Relaxed surfaces of Sr6Si2O9Te (Fm-3m)

Miller indices refer to the conventional cell with roughly a = 11.0 Å. A slab's termination, or an adsorbate's site, needn't be the most stable one. Unless it was free, the lattice is the bulk crystal's, which may come from another functional.

A (331) slab (54 O, 12 Si, 36 Sr and 6 Te atoms), relaxed in r2SCAN with the first 38 atoms held:
108
Lattice="15.5449 0 0 3.8862 16.9396 0 0 0 22.9651" pbc="T T F"
Te 3.886 11.59 10.222
Te 11.659 11.59 10.222
Sr 1.704 0.391 10.619
Sr 6.068 0.391 10.619
Sr 9.476 0.391 10.619
Sr 13.841 0.391 10.619
Sr 3.886 8.586 10.93
Sr 11.659 8.586 10.93
Si 7.772 8.916 10.852
Si 15.545 8.916 10.852
O 7.772 2.318 11.01
O 15.545 2.318 11.01
O 6.412 7.979 11.073
O 9.133 7.979 11.073
O 14.184 7.979 11.073
O 16.905 7.979 11.073
O 7.772 13.641 11.136
O 15.545 13.641 11.136
O 3.886 6.241 11.483
O 11.659 6.241 11.483
O 3.886 15.781 11.829
O 11.659 15.781 11.829
O 1.36 4.503 11.892
O 6.412 4.503 11.892
O 9.133 4.503 11.892
O 14.184 4.503 11.892
Sr 3.886 3.895 12.035
Sr 11.659 3.895 12.035
O 7.772 10.164 11.956
O 15.545 10.164 11.956
Si 7.772 3.566 12.113
Si 15.545 3.566 12.113
Sr 6.068 12.091 12.346
Sr 9.476 12.091 12.346
Sr 13.841 12.091 12.346
Sr 17.249 12.091 12.346
Te 3.886 0.892 12.743
Te 11.659 0.892 12.743
Te 7.394 5.675 7.252
Sr 5.882 8.535 8.009
Sr 7.771 2.341 8.403
Sr 17.501 10.194 8.367
O 7.675 13.453 8.441
Sr 15.544 2.226 8.453
Sr 14.294 11.66 8.507
O 3.618 8.149 8.641
O 13.074 2.099 8.717
O 2.478 2.175 8.672
O 10.289 2.024 8.814
O 16.402 12.507 8.807
O 5.266 2.104 8.867
Si 3.885 2.837 8.86
Si 11.666 2.769 8.867
O 11.741 7.468 8.919
O 14.279 14.048 8.902
O 7.844 0.121 9.017
O 15.534 0.14 8.989
Sr 8.581 11.594 9.1
O 11.657 4.293 9.269
O 3.876 4.354 9.307
O 7.653 9.456 9.305
O 15.51 9.533 9.319
Sr 9.938 6.154 9.388
Sr 3.887 14.768 9.411
Sr 11.572 14.772 9.398
O 16.901 15.146 9.433
Si 15.821 13.939 9.541
Sr 13.354 6.111 9.677
Si 7.723 14.505 9.688
O 9.152 15.315 9.66
O 6.35 15.36 9.727
Sr 2.221 6.098 9.806
Sr 5.834 5.779 10.054
Sr 9.711 6.703 12.911
Sr 13.324 6.384 13.159
O 13.081 14.062 13.238
Sr 2.191 6.371 13.288
O 10.28 14.106 13.305
Si 11.708 14.916 13.277
Si 3.61 15.483 13.424
O 18.075 14.275 13.532
O 15.58 2.949 13.646
Sr 5.607 6.327 13.577
Sr 7.859 14.649 13.568
Sr 15.544 14.653 13.554
O 7.892 3.026 13.661
O 11.669 8.128 13.658
O 3.887 8.189 13.696
Sr 6.964 0.888 13.865
O 7.701 12.361 13.948
O 3.804 5.013 14.046
O 15.556 12.342 13.977
Si 11.66 9.645 14.105
Si 3.879 9.713 14.098
O 10.279 10.378 14.098
O 5.152 15.374 14.063
O 2.471 10.383 14.248
O 5.256 10.458 14.151
O 18.574 16.915 14.158
O 11.927 4.333 14.324
O 13.067 10.307 14.293
Sr 1.251 0.822 14.459
Sr 15.545 10.256 14.513
O 11.756 15.968 14.525
Sr 13.589 2.288 14.598
Sr 7.774 10.14 14.562
Sr 9.663 3.947 14.956
Te 8.151 6.806 15.714
